Relaxed structures: amorphous SiO2/HfO2 with an oxide layer of 75% Ag and 25% Li

Each slab has the added oxide between SiO2 below and HfO2 above. Learned potentials melted, quenched and relaxed it. DFT then relaxed only its middle, for up to 12 steps.

A slab (Ag6Hf24Li2O100Si24), relaxed in r2SCAN:
156
Lattice="10.5 0 0 0 10.5 0 0 0 28" pbc="T T F"
O 6.88 1.986 5.108
O 9.453 3.037 5.097
O 0.9 5.006 5.201
O 8.8 5.603 5.322
O 7.811 8.13 5.343
O 8.746 0.333 5.481
O 3.539 5.602 5.499
O 6.226 5.941 5.601
Si 8.409 1.913 5.684
Si 9.922 4.499 5.717
O 1.839 7.519 5.712
O 4.389 0.881 5.76
O 4.967 3.49 5.806
Si 7.684 6.596 5.944
Si 5.539 1.998 6.03
Si 2.026 5.938 5.965
O 10.185 8.838 6.03
O 2.057 10.131 6.012
Si 4.941 5.082 6.117
Si 8.664 9.329 6.091
Si 1.22 8.806 6.454
Si 3.386 0.126 6.801
O 8.416 2.32 7.255
O 10.035 4.465 7.346
O 3.985 9.291 7.487
O 5.978 1.661 7.576
O 1.813 5.718 7.566
O 7.998 6.759 7.559
O 8.048 9.364 7.611
O 4.933 5.23 7.721
O 3.024 1.074 8.045
O 1.68 3.224 8.143
O 1.264 8.725 8.076
Si 0.859 4.606 8.26
O 5.887 7.891 8.27
Si 7.259 2.281 8.37
Si 7.469 8.053 8.411
Si 4.512 8.521 8.789
O 6.715 3.719 8.907
Si 2.739 2.35 8.972
Si 5.222 4.362 9.058
O 4.096 3.186 9.258
O 3.281 7.739 9.435
O 7.765 1.47 9.648
Si 1.784 8.383 9.559
O 0.372 4.917 9.752
O 7.67 8.214 10.008
O 5.236 9.412 10.046
O 1.937 1.877 10.305
O 5.194 5.358 10.335
O 1.791 9.787 10.324
O 0.962 7.328 10.466
O 10.02 0.577 10.606
Si 1.114 0.616 10.91
O 2.674 5.27 10.851
Si 1.158 5.772 10.888
Si 6.563 9.03 10.944
Si 8.489 0.985 11.002
O 7.527 10.265 11.541
Si 4.133 5.264 11.582
O 8.593 2.051 12.2
Ag 10.005 3.575 12.317
O 4.411 3.889 12.342
O 0.48 5.406 12.296
O 6.146 8.324 12.319
O 1.318 0.678 12.52
O 4.152 6.46 12.649
O 3.173 9.337 12.767
O 3.891 1.324 13.061
Si 2.712 0.294 13.301
Li 7.286 9.324 13.475
Ag 7.588 3.313 13.58
Hf 4.42 8.149 13.615
Ag 0.079 6.608 13.863
Hf 4.656 2.884 13.999
O 6.054 4.419 14.611
O 5.631 9.446 14.672
O 6.057 1.613 14.843
O 2.31 0.223 14.895
O 3.016 7.875 15.088
O 3.203 3.087 15.249
O 10.171 7.96 15.336
Ag 9.706 4.133 15.354
Si 6.299 0.169 15.465
O 7.904 10.251 15.588
Ag 9.466 1.372 15.849
O 8.065 5.569 15.903
Hf 1.439 8.82 15.851
Si 6.496 5.071 16.044
Ag 3.238 5.555 15.998
Hf 2.276 1.773 16.48
O 5.54 6.333 16.453
O 0.558 2.84 16.619
O 0.951 0.065 16.908
Hf 9.418 6.9 17.01
O 5.973 0.122 17.081
O 6.158 3.875 17.163
O 1.361 7.394 17.223
O 7.541 7.553 17.526
O 10.049 5.171 17.666
Hf 7.807 9.597 17.688
O 3.39 0.852 17.787
Li 7.163 2.256 17.939
O 2.869 3.518 17.943
O 9.638 8.826 17.941
O 8.704 0.777 18.311
Hf 5.651 7.154 18.411
Hf 0.903 3.871 18.489
O 3.939 5.937 18.504
O 4.067 8.585 18.471
Hf 4.837 3.981 18.741
Hf 0.093 0.083 18.762
Hf 4.818 0.109 18.798
Hf 2.438 7.334 18.886
O 0.899 1.941 19.208
O 5.722 2.04 19.163
O 6.447 9.165 19.2
O 6.26 5.457 19.29
O 1.471 5.587 19.347
O 1.38 9.082 19.347
O 5.031 0.278 20.911
O 10.28 0.275 20.907
O 5.03 3.775 20.912
O 10.279 3.771 20.903
O 5.03 7.276 20.91
O 10.277 7.274 20.903
O 2.31 0.274 21.102
O 7.56 0.28 21.106
O 2.31 3.777 21.099
O 7.559 3.778 21.105
O 2.309 7.275 21.103
O 7.559 7.279 21.111
Hf 1.195 2.025 21.384
Hf 6.444 2.028 21.395
Hf 1.197 5.524 21.385
Hf 6.447 5.528 21.395
Hf 1.197 9.025 21.387
Hf 6.448 9.029 21.393
Hf 3.783 0.275 22.494
Hf 9.034 0.277 22.494
Hf 3.78 3.775 22.494
Hf 9.035 3.775 22.492
Hf 3.783 7.274 22.495
Hf 9.037 7.275 22.495
O 2.638 2.028 22.91
O 5.08 2.025 22.871
O 7.889 2.029 22.919
O 10.332 2.026 22.864
O 2.638 5.525 22.916
O 5.081 5.526 22.87
O 7.891 5.526 22.921
O 10.333 5.523 22.86
O 2.638 9.026 22.917
O 5.081 9.025 22.867
O 7.891 9.031 22.921
O 10.333 9.02 22.863

A slab (Ag6Hf24Li2O100Si24), relaxed in r2SCAN:
156
Lattice="10.5 0 0 0 10.5 0 0 0 29" pbc="T T F"
O 8.882 0.385 5.373
O 0.942 1.291 5.467
O 3.593 0.827 5.6
O 0.524 9.231 5.596
O 6.196 0.616 5.686
O 0.556 6.672 5.828
Si 10.387 0.167 5.953
O 2.601 3.229 6.109
Si 7.65 1.052 6.219
Si 2.325 1.642 6.21
O 7.774 2.646 6.166
O 9.667 4.363 6.325
O 2.803 8.039 6.332
Si 1.197 8.036 6.449
O 5.389 7.23 6.515
Si 4.857 0.524 6.584
O 7.023 5.058 6.589
Si 8.195 3.984 6.945
O 4.294 5.002 6.92
Si 0.125 5.529 6.894
Si 5.708 5.776 7.177
Si 4.173 8.086 7.193
Si 2.924 4.26 7.324
O 4.696 9.592 7.285
O 10.269 0.291 7.564
O 1.544 5.079 7.554
O 7.701 0.554 7.771
O 2.305 1.253 7.813
O 4.858 1.587 7.842
O 9.619 6.216 7.988
O 0.794 8.129 8.046
O 8.339 3.732 8.542
O 8.791 8.791 8.468
Si 8.999 10.402 8.474
Si 3.509 1.893 8.719
O 3.242 3.494 8.729
O 3.883 7.493 8.687
Si 9.894 7.629 8.724
O 5.988 5.991 8.765
Si 5.03 6.934 9.722
O 9.172 0.496 9.924
O 3.557 1.251 10.187
Si 8.551 3.745 10.155
O 10.081 7.296 10.293
O 5.784 8.214 10.375
O 7.542 2.533 10.7
O 10.018 3.237 10.68
O 8.314 5.26 10.752
O 4.266 6.102 10.868
Si 8.168 1.045 11.066
Ag 1.914 7.557 11.302
O 7.032 10.413 11.289
O 1.223 1.286 11.403
Si 8.985 6.635 11.386
Si 6.642 8.807 11.631
Si 2.83 1.237 11.658
O 7.965 7.867 11.666
Si 10.487 2.215 11.908
O 9.198 1.268 12.278
O 3.274 2.605 12.389
Si 4.388 6.247 12.534
O 3.326 10.487 12.53
O 9.857 6.304 12.664
Ag 5.77 1.306 12.846
Ag 1.218 5.184 12.878
O 3.576 7.624 12.869
O 5.875 6.084 13.01
O 5.858 8.999 13.006
O 3.446 5.031 13.121
O 0.379 3.027 13.212
Li 6.806 4.571 13.504
Si 3.582 3.5 13.723
Ag 0.466 7.75 13.665
Hf 4.133 9.317 14.043
O 5.07 3.114 14.201
O 7.623 2.783 14.527
O 8.144 5.369 14.707
O 1.864 8.844 14.753
O 2.465 3.431 14.857
O 0.032 0.569 14.977
O 5.362 0.211 15.136
Ag 6.547 7.002 15.083
Hf 0.722 2.506 15.208
O 2.558 0.664 15.35
Si 8.257 3.969 15.465
Si 1.251 10.181 15.466
Ag 10.028 6.235 15.702
O 4.319 8.145 15.71
Hf 6.149 2.091 15.783
O 9.821 3.706 15.809
O 7.256 3.825 16.774
O 1.363 6.582 16.917
O 7.128 0.772 16.962
O 7.052 8.039 16.999
Hf 2.669 8.091 16.952
O 1.212 9.649 17.046
O 1.301 2.264 17.142
O 4.604 2.359 17.054
Hf 5.908 9.619 17.075
Hf 3.082 1.171 17.285
O 3.926 9.853 17.521
O 9.149 6.037 17.923
O 9.163 2.573 18.24
O 9.059 9.593 18.319
Li 5.047 3.203 18.57
Hf 8.192 7.677 18.695
Hf 8.178 0.894 18.811
Hf 8.15 4.33 18.768
Hf 0.767 6.03 18.88
O 2.405 7.886 18.895
O 2.123 4.366 18.976
O 6.458 9.775 19.033
O 2.241 0.895 19.067
Hf 0.62 2.67 19.064
Hf 0.506 9.616 19.123
O 6.715 2.658 19.18
O 6.863 6.065 19.197
O 10.26 7.749 19.447
O 10.136 4.43 19.513
O 10.206 0.87 19.631
O 4.178 2.646 20.195
O 4.18 6.124 20.285
O 4.133 9.632 20.417
O 7.641 7.98 20.721
O 7.621 0.818 20.778
O 7.656 4.319 20.784
Hf 3.142 4.408 20.81
O 1.693 6.157 20.842
Hf 3.233 0.883 20.906
O 1.702 2.632 20.893
Hf 3.229 7.864 20.88
O 1.654 9.574 20.867
Hf 6.115 2.628 21.143
Hf 6.115 6.131 21.143
Hf 6.115 9.629 21.146
O 5.225 0.879 21.768
O 9.7 2.619 21.799
O 5.227 4.379 21.761
O 9.699 6.125 21.802
O 5.224 7.879 21.77
O 9.699 9.623 21.811
Hf 8.637 0.877 22.516
Hf 8.639 4.377 22.503
Hf 8.637 7.877 22.511
O 2.277 0.875 22.689
Hf 0.951 2.624 22.736
O 2.279 4.379 22.688
Hf 0.952 6.126 22.738
O 2.281 7.877 22.699
Hf 0.952 9.623 22.741
O 7.423 2.627 22.862
O 7.421 6.121 22.858
O 7.42 9.623 22.869
O 10.412 0.877 23.585
O 10.412 4.372 23.576
O 10.411 7.871 23.583

A slab (Ag6Hf24Li2O100Si24), relaxed in r2SCAN:
156
Lattice="10.5 0 0 0 10.5 0 0 0 28" pbc="T T F"
O 8.595 2.858 5.05
O 0.786 3.398 5.226
O 10.207 0.818 5.315
O 5.875 2.416 5.372
O 2.65 5.409 5.389
O 3.262 2.797 5.525
O 3.583 8.041 5.598
O 1.741 9.798 5.591
Si 10.053 2.413 5.653
O 4.184 0.282 5.811
Si 2.167 3.931 5.93
Si 7.246 3.088 5.952
O 9.866 8.601 6.009
Si 4.482 1.883 6.056
Si 0.245 10.005 6.125
O 7.181 4.684 6.234
O 5.073 6.066 6.163
Si 3.532 6.531 6.202
O 7.477 7.368 6.2
Si 3.209 9.513 6.186
Si 6.567 6.095 6.737
Si 8.673 8.107 7.033
O 10.048 2.59 7.263
O 7.49 2.323 7.361
O 4.572 2.184 7.645
O 2.063 4.099 7.564
O 2.935 6.519 7.723
O 0.291 10.341 7.715
O 3.147 9.309 7.788
O 8.343 9.506 7.827
Si 8.811 2.454 8.283
O 8.938 7.068 8.302
O 6.499 6.269 8.358
Si 2.335 5.307 8.635
Si 9.527 10.202 8.725
O 4.969 0.065 9.142
O 8.93 1.121 9.148
Si 4.686 1.678 9.206
Si 3.864 9.381 9.228
Si 7.707 6.827 9.324
O 8.916 3.607 9.424
O 4.516 7.956 9.578
O 3.206 1.815 10.003
O 5.81 2.433 10.004
O 2.091 5.155 10.123
O 7.092 8.089 10.096
O 9.976 9.492 10.09
O 8.229 5.829 10.423
O 2.79 9.753 10.395
Ag 5.372 4.408 10.501
Si 5.614 7.911 10.807
Si 8.672 4.341 10.862
Si 2.509 0.736 11.021
Li 1.221 3.77 11
O 0.915 1.002 11.082
Ag 6.817 0.279 11.525
O 5.546 6.401 11.457
Si 10.296 10.311 11.502
O 10.128 4.551 11.66
O 5.341 9.086 11.809
O 7.562 3.902 11.918
O 9.005 0.504 12.074
O 0.614 9.255 12.428
O 3.09 0.74 12.525
Li 3.678 9.167 12.577
Hf 6.669 5.676 13.009
Si 10.021 5.474 13.075
O 8.58 6.139 13.13
O 0.598 6.681 13.154
Ag 8.212 1.961 13.408
Si 0.467 8.252 13.725
Si 3.621 0.767 14.106
O 5.794 4.35 14.082
O 4.553 2.08 14.169
O 4.358 9.848 14.246
O 10.097 4.382 14.275
O 6.622 7.208 14.267
O 9.545 8.534 14.406
O 3.98 6.75 14.833
O 1.674 8.52 14.752
Si 5.549 3.067 15.005
O 2.436 0.852 15.196
O 6.987 2.292 15.197
Hf 5.114 8.287 15.327
O 7.072 9.513 15.412
Hf 8.167 7.771 15.58
Si 10.302 4.893 15.84
O 1.408 5.109 15.878
Ag 2.393 2.963 16.129
O 9.484 6.271 16.123
Hf 2.719 6.579 16.336
Hf 7.148 0.689 16.406
O 4.899 3.447 16.42
Hf 1.847 9.77 16.484
O 3.644 8.485 16.739
O 0.139 0.148 16.833
O 6.248 7.325 16.786
O 5.33 0.558 16.913
O 9.844 3.825 16.937
O 1.221 7.78 17.32
O 8.483 8.405 17.571
O 3.526 5.362 17.701
O 2.68 0.204 18.095
O 8.131 0.893 18.067
O 7.202 3.859 18.165
Hf 5.257 4.136 18.304
Hf 10.064 7.484 18.506
Hf 9.955 0.63 18.619
Hf 6.772 7.509 18.641
Hf 4.496 0.421 18.701
Ag 1.951 4.049 18.669
Hf 9.04 4.275 18.74
O 8.339 6.202 18.801
Ag 3.163 7.795 18.948
O 5.075 2.312 19.172
O 0.026 2.473 19.194
O 0.241 5.679 19.189
O 5.657 5.94 19.23
O 5.63 9.249 19.193
O 0.077 9.296 19.278
O 4.148 0.578 20.865
O 9.399 0.584 20.859
O 4.144 4.081 20.862
O 9.393 4.083 20.86
O 4.147 7.582 20.865
O 9.396 7.575 20.862
O 1.424 0.577 21.061
O 6.676 0.578 21.052
O 1.422 4.078 21.065
O 6.671 4.078 21.053
O 1.424 7.572 21.064
O 6.673 7.579 21.053
Hf 0.309 2.327 21.346
Hf 5.558 2.327 21.343
Hf 5.557 5.828 21.342
Hf 0.311 9.325 21.346
Hf 5.557 9.328 21.347
Hf 0.307 5.825 21.352
Hf 8.145 0.578 22.442
Hf 8.142 4.077 22.444
Hf 8.143 7.577 22.444
Hf 2.895 0.575 22.45
Hf 2.896 4.076 22.451
Hf 2.895 7.574 22.452
O 4.188 2.327 22.816
O 9.436 2.33 22.815
O 4.191 5.828 22.819
O 9.437 5.827 22.824
O 4.189 9.33 22.822
O 9.437 9.331 22.813
O 1.746 2.326 22.877
O 6.995 2.328 22.87
O 1.748 5.825 22.883
O 6.995 5.828 22.868
O 1.746 9.324 22.875
O 6.996 9.328 22.87

A slab (Ag6Hf24Li2O100Si24), relaxed in r2SCAN:
156
Lattice="10.5 0 0 0 10.5 0 0 0 28" pbc="T T F"
O 2.804 2.815 5.21
O 8.186 3.61 5.191
O 4.209 0.537 5.42
O 5.684 2.677 5.357
O 9.304 6.249 5.447
O 0.268 4.088 5.531
O 7.726 0.898 5.575
O 0.856 7.983 5.632
Si 4.201 2.12 5.783
Si 7.235 2.443 5.865
Si 9.264 4.665 5.864
O 3.549 8.567 5.94
O 8.827 8.846 5.874
O 6.186 9.282 5.853
Si 1.425 3.113 6.101
Si 9.853 7.605 6.184
Si 4.667 9.713 6.241
Si 7.643 9.903 6.266
O 0.707 1.694 6.495
Si 2.077 8.446 6.616
O 1.689 9.894 7.22
O 4.124 2.274 7.388
O 8.797 4.752 7.419
O 7.365 2.613 7.488
O 1.978 3.761 7.487
Si 0.971 0.713 7.778
O 2.145 7.383 7.849
O 10.065 7.369 7.81
O 4.688 10.034 7.83
O 7.71 10.076 7.877
Si 2.926 2.761 8.355
Si 7.881 3.848 8.405
O 10.11 0.345 8.541
O 1.993 1.491 8.785
Si 0.854 7.152 8.813
Si 8.635 10.492 9.134
O 6.538 4.361 9.166
O 1.084 5.688 9.442
Si 4.809 9.584 9.364
O 6.048 8.558 9.602
O 3.527 3.32 9.707
O 8.962 3.635 9.667
O 3.44 8.822 9.797
O 0.896 8.336 9.932
O 7.751 1.09 10.018
O 8.907 9.281 10.161
O 5.225 0.342 10.319
O 5.555 6.264 10.565
Si 6.201 4.814 10.702
Si 2.256 8.378 10.823
Si 1.29 5.542 11.049
Si 6.043 7.708 10.987
Si 6.598 0.722 11.143
Si 9.075 4.158 11.222
Si 3.55 3.481 11.307
O 5.026 4.081 11.541
O 7.589 4.775 11.536
O 10.225 5.358 11.491
O 2.149 6.862 11.5
O 2.199 4.334 11.626
O 7.536 7.602 11.623
Si 8.434 8.96 11.672
O 5 8.374 11.995
O 2.47 9.349 12.084
O 7.335 10.102 12.069
O 6.056 1.741 12.282
O 3.474 2.223 12.33
O 9.46 3.106 12.36
O 9.63 8.858 12.733
Si 3.854 9.029 12.943
Si 4.708 1.542 13.201
O 4.427 10.465 13.397
Ag 10.02 6.999 13.678
Ag 10.114 0.086 13.852
O 3.557 7.99 14.08
Hf 9.245 3.364 14.363
O 7.454 2.933 14.5
O 4.645 2.124 14.703
Ag 2.112 6.562 14.737
Ag 2.261 2.537 14.873
O 9.783 5.284 14.908
O 10.477 1.856 14.971
Ag 7.556 0.956 15.266
Li 8.019 6.357 15.435
Ag 4.219 8.72 16.017
O 6.595 6.405 16.562
O 1.085 7.088 16.687
O 3.779 0.186 16.828
Hf 4.824 1.931 16.789
O 1.037 3.548 16.756
O 9.061 3.535 16.758
O 3.709 3.691 16.784
O 3.78 6.651 16.782
O 9.092 7.13 16.819
O 9.028 10.403 16.762
O 1.02 10.486 16.815
Hf 10.391 5.327 17.034
Hf 10.387 1.751 17.098
O 6.231 3.403 17.192
Hf 10.419 8.755 17.218
Hf 5.151 5.221 17.303
O 6.332 0.806 17.527
Li 5.173 9.747 18.065
Hf 2.459 0.014 18.343
Hf 7.621 7.017 18.267
Hf 2.569 7.056 18.322
O 6.66 8.744 18.31
Hf 2.414 3.578 18.364
Hf 7.808 3.665 18.363
Hf 7.822 10.373 18.391
O 1.325 5.351 18.512
O 1.276 1.799 18.573
O 1.317 8.744 18.617
O 8.916 1.8 18.733
O 3.855 1.882 18.747
O 9.114 5.278 18.703
O 6.553 5.323 18.824
O 9.174 8.769 18.839
O 3.833 5.26 18.894
O 3.782 8.824 18.857
O 2.675 0.047 20.482
O 7.926 0.04 20.482
O 2.671 3.536 20.479
O 7.922 3.544 20.482
O 2.677 7.042 20.477
O 7.925 7.04 20.483
O 5.205 0.041 20.673
O 10.452 0.04 20.68
O 5.2 3.539 20.675
O 10.45 3.542 20.678
O 5.203 7.042 20.679
O 10.453 7.04 20.672
Hf 4.085 1.789 20.966
Hf 9.338 1.79 20.966
Hf 4.089 5.29 20.962
Hf 9.336 5.291 20.966
Hf 4.09 8.792 20.963
Hf 9.338 8.79 20.966
Hf 1.424 0.04 22.067
Hf 6.673 0.04 22.066
Hf 1.423 3.539 22.065
Hf 6.671 3.539 22.066
Hf 1.424 7.039 22.061
Hf 6.675 7.04 22.069
O 2.717 1.792 22.441
O 7.965 1.793 22.437
O 2.719 5.289 22.432
O 7.968 5.292 22.441
O 2.718 8.792 22.433
O 7.968 8.79 22.439
O 0.275 1.791 22.493
O 5.524 1.79 22.492
O 0.277 5.293 22.491
O 5.526 5.29 22.49
O 0.277 8.787 22.492
O 5.527 8.794 22.494

A slab (Ag6Hf24Li2O100Si24), relaxed in r2SCAN:
156
Lattice="10.5 0 0 0 10.5 0 0 0 28" pbc="T T F"
O 7.322 1.73 5.119
O 6.641 9.567 5.198
O 9.236 10.458 5.227
O 0.609 8.67 5.343
O 7.77 4.581 5.436
O 7.495 7.1 5.384
O 1.306 0.767 5.587
O 10.034 6.24 5.65
Si 7.697 0.242 5.671
O 2.22 6.694 5.844
O 4.83 7.526 5.786
Si 6.352 8.117 5.93
Si 0.179 10.134 5.882
Si 7.357 3.101 6.025
Si 8.454 5.959 6.027
O 3.028 2.708 6.057
O 4.219 4.967 6.146
Si 0.727 7.261 6.144
Si 3.73 6.478 6.411
O 5.844 3.1 6.642
Si 1.938 1.7 6.759
Si 4.263 3.494 6.813
O 8.655 2.882 6.954
O 7.672 0.173 7.305
O 6.643 8.289 7.513
O 0.143 10.117 7.512
O 0.671 2.4 7.56
O 8.443 6.073 7.66
O 0.541 7.594 7.745
O 2.887 0.908 7.845
O 3.634 6.554 8.008
Si 9.725 2.888 8.141
Si 7.491 9.409 8.314
O 3.903 3.24 8.406
Si 0.024 8.908 8.593
O 10.012 4.357 8.776
O 8.915 8.882 8.908
Si 3.244 1.945 9.147
Si 8.872 5.46 9.09
O 9.205 1.88 9.384
O 7.543 4.701 9.577
Si 3.943 6.631 9.563
O 6.501 9.737 9.551
O 0.943 9.278 9.847
O 5.509 6.65 10.017
O 3.974 0.907 10.13
O 6.659 2.474 10.107
O 3.319 8.015 10.108
O 2.247 2.802 10.183
O 3.189 5.347 10.151
O 9.575 6.466 10.181
Si 8.048 1.805 10.544
Si 2.307 4.253 10.923
Si 2.026 8.617 10.853
Si 6.996 3.986 10.976
Si 6.649 9.752 11.149
O 0.822 4.808 11.186
O 7.866 0.354 11.341
Si 0.078 6.243 11.474
Si 6.225 6.692 11.489
O 1.231 7.416 11.569
Si 3.847 0.427 11.672
O 8.285 3.046 11.672
O 5.503 3.905 11.714
O 6.834 8.206 11.739
O 7.292 5.539 11.803
O 2.668 9.754 11.835
O 5.271 10.125 11.943
O 3.033 4.293 12.414
O 4.941 6.353 12.53
O 3.613 1.594 12.691
Si 4.589 4.734 12.753
Ag 9.961 2.996 12.939
O 9.918 6.197 12.904
Li 4.675 8.383 13.122
O 1.173 2.837 14.044
Hf 3.034 2.628 14.344
O 4.622 4.183 14.283
Ag 8.532 6.34 14.425
Ag 0.69 5.015 14.509
O 5.005 8.17 14.838
Ag 7.099 8.781 15.069
O 3.4 0.891 15.243
Ag 6.775 4.196 15.158
Li 2.085 10.083 15.449
O 2.887 3.222 16.41
O 8.114 5.784 16.394
Ag 9.663 8.054 16.44
O 8.267 10.051 16.462
O 0.504 10.242 16.519
O 8.198 2.755 16.603
O 0.332 5.898 16.589
O 5.586 6.123 16.72
Hf 4.546 7.978 16.702
O 5.398 2.74 16.794
O 0.211 2.777 16.784
O 5.594 9.89 16.818
Hf 4.336 0.951 17.007
Hf 9.474 1.077 17.047
O 3.096 6.479 16.994
Hf 9.45 4.409 17.123
O 3.03 9.319 17.054
Hf 4.226 4.619 17.162
Hf 1.666 2.825 18.188
Hf 1.512 6.179 18.192
Hf 6.983 6.285 18.212
Hf 7.047 9.73 18.231
Hf 1.517 9.89 18.214
O 2.793 1.129 18.282
Hf 6.87 2.727 18.27
O 8.057 7.969 18.261
O 8.112 1.026 18.541
O 2.801 4.508 18.588
O 8.073 4.492 18.583
O 0.738 8.028 18.639
O 5.53 7.984 18.623
O 0.271 1.049 18.724
O 5.588 1.055 18.749
O 0.277 4.509 18.728
O 5.537 4.479 18.716
O 1.486 2.767 20.373
O 6.734 2.772 20.367
O 1.488 6.273 20.372
O 6.736 6.269 20.365
O 1.488 9.769 20.377
O 6.737 9.769 20.366
O 4.205 2.77 20.558
O 9.46 2.771 20.566
O 4.21 6.271 20.566
O 9.458 6.273 20.561
O 4.209 9.773 20.559
O 9.462 9.77 20.567
Hf 5.325 1.022 20.846
Hf 5.323 4.52 20.848
Hf 5.325 8.022 20.846
Hf 0.077 1.021 20.858
Hf 0.073 4.523 20.852
Hf 0.077 8.02 20.857
Hf 2.739 2.769 21.956
Hf 7.986 2.77 21.953
Hf 2.739 6.27 21.957
Hf 7.986 6.27 21.951
Hf 2.744 9.77 21.958
Hf 7.989 9.769 21.953
O 1.445 1.021 22.334
O 6.693 1.023 22.32
O 1.441 4.524 22.325
O 6.689 4.521 22.323
O 1.447 8.019 22.332
O 6.693 8.021 22.321
O 3.889 1.02 22.375
O 9.134 1.02 22.379
O 3.883 4.516 22.377
O 9.131 4.523 22.376
O 3.889 8.023 22.376
O 9.135 8.018 22.38

A slab (Ag6Hf24Li2O100Si24), relaxed in r2SCAN:
156
Lattice="10.5 0 0 0 10.5 0 0 0 28" pbc="T T F"
O 9.89 1.242 5.14
O 2.17 0.05 5.181
O 4.675 0.869 5.206
O 7.197 1.579 5.383
O 4.207 8.718 5.543
O 5.341 3.475 5.661
Si 0.76 0.581 5.834
Si 3.661 10.243 5.811
Si 5.706 1.906 5.926
O 4.379 6.017 5.92
O 2.787 3.875 6.023
Si 8.631 1.666 6.134
Si 4.265 4.461 6.375
Si 4.683 7.5 6.533
O 0.191 9.733 6.54
O 8.65 3.185 6.723
O 0.354 4.46 6.691
O 1.183 1.843 6.759
O 6.298 7.531 6.795
Si 1.56 3.396 6.97
O 8.454 5.859 7.098
Si 9.352 4.511 7.327
O 8.646 0.603 7.376
O 3.704 10.429 7.436
O 5.608 1.663 7.543
Si 7.62 7.162 7.682
O 8.622 8.437 7.679
Si 9.533 9.768 7.683
O 3.813 7.754 7.889
O 4.452 4.374 8
Si 4.726 0.668 8.466
O 2.054 3.38 8.515
O 9.582 4.357 8.923
Si 3.6 3.36 8.995
O 10.332 10.06 8.999
O 6.938 6.813 9.145
O 3.903 1.802 9.213
O 5.715 10.328 9.436
Si 3.44 7.798 9.505
O 3.13 6.312 10.001
O 9.772 1.912 10.119
O 2.321 8.776 10.139
Si 0.133 0.553 10.218
O 1.686 0.979 10.326
Si 9.804 3.549 10.346
O 4.923 8.216 10.405
O 3.874 3.864 10.467
Si 6.31 6.971 10.641
Si 5.255 9.851 10.933
Si 3.796 5.318 11.102
O 0.672 3.95 11.179
O 8.474 3.906 11.194
O 5.334 5.822 11.246
O 4.117 0.393 11.282
O 10.449 9.908 11.374
Si 1.337 8.991 11.576
Si 2.63 0.909 11.654
O 7.357 7.444 11.684
Ag 9.491 7.151 12.163
O 6.218 9.777 12.225
O 1.08 7.61 12.262
O 2.483 2.337 12.355
O 2.845 5.05 12.386
Si 1.721 3.806 12.466
O 2.14 10.1 12.498
Si 8.424 3.786 12.836
Ag 7.934 0.736 12.971
O 9.395 2.549 13.212
O 6.924 3.339 13.319
O 8.816 5.23 13.386
O 4.418 8.204 13.47
Ag 6.852 6.656 13.842
Si 5.447 9.397 13.75
O 1.076 3.847 13.918
O 4.78 0.293 14.137
O 4.506 3.123 14.331
Ag 2.358 8.265 14.375
O 9.651 0.421 14.533
Ag 4.073 6.032 14.542
Si 6.035 3.532 14.685
Hf 0.206 2.231 14.83
O 6.631 8.962 14.84
O 2.017 1.464 15.283
O 6.124 5.036 15.257
Ag 9.326 5.882 15.253
O 0.409 8.271 15.415
Hf 3.95 1.563 15.451
Hf 9.24 9.391 15.528
O 6.509 2.478 15.869
O 9.735 3.029 16.305
O 4.642 7.216 16.678
O 4.669 10.408 16.803
Li 6.041 5.774 16.944
Hf 5.969 8.739 16.934
O 4.246 2.858 17.076
O 9.771 6.67 17.125
O 7.83 9.663 17.083
O 10.339 10.062 17.064
Li 0.729 5.263 17.524
Hf 0.79 8.136 17.451
O 1.991 6.481 17.649
O 7.048 7.2 17.718
Hf 6.341 2.77 17.85
O 1.261 3.589 17.932
O 7.953 1.684 18.227
O 7.61 4.419 18.156
Hf 9.651 3.146 18.286
O 2.479 8.848 18.312
Hf 3.718 6.925 18.437
Hf 3.016 3.217 18.605
Hf 8.524 6.298 18.619
Hf 3.718 10.415 18.6
Hf 9.046 10.427 18.561
O 2.487 1.361 18.776
O 4.492 5.043 18.876
O 5.035 8.634 18.941
O 9.96 8.463 19.03
O 10.293 1.424 19.079
O 5.208 1.525 19.078
O 10.052 4.993 19.095
O 8.96 3.246 20.673
O 3.709 3.253 20.677
O 3.702 6.762 20.681
O 8.954 6.756 20.674
O 3.7 10.26 20.678
O 8.95 10.257 20.672
O 0.988 3.254 20.866
O 6.237 3.255 20.865
O 0.98 6.756 20.873
O 6.229 6.757 20.875
O 0.978 10.257 20.872
O 6.228 10.255 20.874
Hf 5.116 1.506 21.161
Hf 10.366 1.506 21.158
Hf 5.12 5.004 21.162
Hf 10.371 5.002 21.157
Hf 5.113 8.508 21.166
Hf 10.365 8.507 21.159
Hf 2.453 3.254 22.26
Hf 7.704 3.251 22.257
Hf 2.451 6.756 22.263
Hf 7.704 6.754 22.259
Hf 2.449 10.257 22.262
Hf 7.701 10.255 22.259
O 3.744 1.507 22.635
O 8.994 1.501 22.631
O 3.748 5.005 22.631
O 8.999 5.001 22.625
O 3.743 8.512 22.638
O 8.995 8.506 22.629
O 1.302 1.51 22.687
O 6.554 1.508 22.686
O 1.307 5.004 22.686
O 6.56 5.002 22.686
O 1.302 8.507 22.686
O 6.555 8.505 22.689
